Relaxed crystal structures

Cd2Sn2SbAs3 (C2), relaxed in r2SCAN+rVV10:
{"group": "C2", "cell": {"a": 13.642, "b": 6.202, "c": 6.239, "beta": 116.67}, "sites": [["Cd", "4c", 0.1316, 0, 0.8689], ["Sn", "4c", 0.1278, 0.4765, 0.3875], ["Sb", "2a", 0, 0.7406, 0], ["As", "2b", 0, 0.2362, 0.5], ["As", "4c", 0.2498, 0.7349, 0.7432]]}

Ca3PtSn3 (C2/m), relaxed in r2SCAN+rVV10:
{"group": "C2/m", "cell": {"a": 11.165, "b": 4.637, "c": 15.161, "beta": 109.25}, "sites": [["Ca", "4i", 0.0285, 0, 0.3844], ["Ca", "4i", 0.0976, 0, 0.9196], ["Ca", "4i", 0.2398, 0, 0.2379], ["Pt", "4i", 0.254, 0, 0.6103], ["Sn", "4i", 0.3531, 0, 0.4621], ["Sn", "4i", 0.3825, 0, 0.9223], ["Sn", "4i", 0.4691, 0, 0.7615]]}
